Relaxed structures: Fr4AuBr3

In Fr4AuBr3, one Au atom in 4 was replaced by Cu, Zn or Ag. All runs used one cell of 32 atoms, in which the atoms and the lattice relaxed.

Cu substituting for Au in Fr4AuBr3 (Cmmm), 1 in 4, relaxed in HSE06:
{"group": "Immm", "cell": {"a": 10.648, "b": 15.033, "c": 21.243}, "sites": [["Au", "2b", 0, 0.5, 0.5], ["Au", "4j", 0, 0.5, 0.25], ["Br", "2a", 0, 0, 0], ["Br", "2c", 0, 0, 0.5], ["Br", "4i", 0, 0, 0.2492], ["Br", "16o", 0.2497, 0.25, 0.3749], ["Cu", "2d", 0, 0.5, 0], ["Fr", "4g", 0, 0.2491, 0], ["Fr", "4h", 0, 0.2501, 0.5], ["Fr", "8l", 0, 0.2504, 0.2498], ["Fr", "8m", 0.248, 0, 0.3743], ["Fr", "8m", 0.2499, 0, 0.1249]]}

Cu substituting for Au in Fr4AuBr3 (Cmmm), 1 in 4, relaxed in PBEsol:
{"group": "Immm", "cell": {"a": 10.339, "b": 14.598, "c": 20.637}, "sites": [["Au", "2d", 0, 0.5, 0], ["Au", "4j", 0, 0.5, 0.25], ["Br", "2a", 0, 0, 0], ["Br", "2c", 0, 0, 0.5], ["Br", "4i", 0, 0, 0.2501], ["Br", "16o", 0.25, 0.25, 0.125], ["Cu", "2b", 0, 0.5, 0.5], ["Fr", "4g", 0, 0.2516, 0], ["Fr", "4h", 0, 0.2514, 0.5], ["Fr", "8l", 0, 0.2517, 0.25], ["Fr", "8m", 0.2476, 0.5, 0.125], ["Fr", "8m", 0.2479, 0.5, 0.3749]]}

Cu substituting for Au in Fr4AuBr3 (Cmmm), 1 in 4, relaxed in r2SCAN:
{"group": "Immm", "cell": {"a": 10.556, "b": 14.901, "c": 21.056}, "sites": [["Au", "2d", 0, 0.5, 0], ["Au", "4j", 0, 0.5, 0.25], ["Br", "2a", 0, 0, 0], ["Br", "2c", 0, 0, 0.5], ["Br", "4i", 0, 0, 0.2505], ["Br", "16o", 0.2499, 0.25, 0.125], ["Cu", "2b", 0, 0.5, 0.5], ["Fr", "4g", 0, 0.2512, 0], ["Fr", "4h", 0, 0.2506, 0.5], ["Fr", "8l", 0, 0.2513, 0.2501], ["Fr", "8m", 0.2482, 0.5, 0.1249], ["Fr", "8m", 0.2494, 0.5, 0.3745]]}

Zn substituting for Au in Fr4AuBr3 (Cmmm), 1 in 4, spin-polarized, relaxed in HSE06:
{"group": "Immm", "cell": {"a": 10.647, "b": 15.021, "c": 21.433}, "sites": [["Au", "2d", 0, 0.5, 0], ["Au", "4j", 0, 0.5, 0.2475], ["Br", "2a", 0, 0, 0], ["Br", "2c", 0, 0, 0.5], ["Br", "4i", 0, 0, 0.2573], ["Br", "16o", 0.2484, 0.2497, 0.1246], ["Fr", "4g", 0, 0.2497, 0], ["Fr", "4h", 0, 0.2451, 0.5], ["Fr", "8l", 0, 0.2526, 0.252], ["Fr", "8m", 0.2393, 0, 0.1332], ["Fr", "8m", 0.2473, 0.5, 0.1231], ["Zn", "2b", 0, 0.5, 0.5]]}

Zn substituting for Au in Fr4AuBr3 (Cmmm), 1 in 4, spin-polarized, relaxed in PBEsol:
{"group": "Immm", "cell": {"a": 10.435, "b": 14.638, "c": 20.607}, "sites": [["Au", "2d", 0, 0.5, 0], ["Au", "4j", 0, 0.5, 0.2526], ["Br", "2a", 0, 0, 0], ["Br", "2c", 0, 0, 0.5], ["Br", "4i", 0, 0, 0.2565], ["Br", "16o", 0.2489, 0.2498, 0.125], ["Fr", "4g", 0, 0.2501, 0], ["Fr", "4h", 0, 0.2436, 0.5], ["Fr", "8l", 0, 0.2538, 0.2514], ["Fr", "8m", 0.2402, 0, 0.1309], ["Fr", "8m", 0.2426, 0.5, 0.1244], ["Zn", "2b", 0, 0.5, 0.5]]}

Zn substituting for Au in Fr4AuBr3 (Cmmm), 1 in 4, spin-polarized, relaxed in r2SCAN:
{"group": "Immm", "cell": {"a": 10.577, "b": 14.9, "c": 21.254}, "sites": [["Au", "2d", 0, 0.5, 0], ["Au", "4j", 0, 0.5, 0.2475], ["Br", "2a", 0, 0, 0], ["Br", "2c", 0, 0, 0.5], ["Br", "4i", 0, 0, 0.2584], ["Br", "16o", 0.2481, 0.2498, 0.1247], ["Fr", "4g", 0, 0.2505, 0], ["Fr", "4h", 0, 0.2466, 0.5], ["Fr", "8l", 0, 0.2535, 0.2521], ["Fr", "8m", 0.2397, 0, 0.1334], ["Fr", "8m", 0.2452, 0.5, 0.1228], ["Zn", "2b", 0, 0.5, 0.5]]}

Ag substituting for Au in Fr4AuBr3 (Cmmm), 1 in 4, relaxed in HSE06:
{"group": "Immm", "cell": {"a": 10.668, "b": 15.057, "c": 21.269}, "sites": [["Ag", "2d", 0, 0.5, 0], ["Au", "2b", 0, 0.5, 0.5], ["Au", "4j", 0, 0.5, 0.2499], ["Br", "2a", 0, 0, 0], ["Br", "2c", 0, 0, 0.5], ["Br", "4i", 0, 0, 0.2473], ["Br", "16o", 0.2488, 0.2502, 0.3748], ["Fr", "4g", 0, 0.2461, 0], ["Fr", "4h", 0, 0.2494, 0.5], ["Fr", "8l", 0, 0.2507, 0.249], ["Fr", "8m", 0.2439, 0, 0.3724], ["Fr", "8m", 0.249, 0.5, 0.3755]]}

Ag substituting for Au in Fr4AuBr3 (Cmmm), 1 in 4, relaxed in PBEsol:
{"group": "Immm", "cell": {"a": 10.369, "b": 14.634, "c": 20.679}, "sites": [["Ag", "2b", 0, 0.5, 0.5], ["Au", "2d", 0, 0.5, 0], ["Au", "4j", 0, 0.5, 0.2498], ["Br", "2a", 0, 0, 0], ["Br", "2c", 0, 0, 0.5], ["Br", "4i", 0, 0, 0.2526], ["Br", "16o", 0.2494, 0.2501, 0.1252], ["Fr", "4g", 0, 0.2517, 0], ["Fr", "4h", 0, 0.2478, 0.5], ["Fr", "8l", 0, 0.2523, 0.2505], ["Fr", "8m", 0.2466, 0.5, 0.1246], ["Fr", "8m", 0.2477, 0, 0.1275]]}

Ag substituting for Au in Fr4AuBr3 (Cmmm), 1 in 4, relaxed in r2SCAN:
{"group": "Immm", "cell": {"a": 10.581, "b": 14.929, "c": 21.083}, "sites": [["Ag", "2b", 0, 0.5, 0.5], ["Au", "2d", 0, 0.5, 0], ["Au", "4j", 0, 0.5, 0.25], ["Br", "2a", 0, 0, 0], ["Br", "2c", 0, 0, 0.5], ["Br", "4i", 0, 0, 0.2532], ["Br", "16o", 0.2488, 0.2501, 0.1252], ["Fr", "4g", 0, 0.2505, 0], ["Fr", "4h", 0, 0.2475, 0.5], ["Fr", "8l", 0, 0.2519, 0.2509], ["Fr", "8m", 0.246, 0, 0.1277], ["Fr", "8m", 0.2467, 0.5, 0.1243]]}
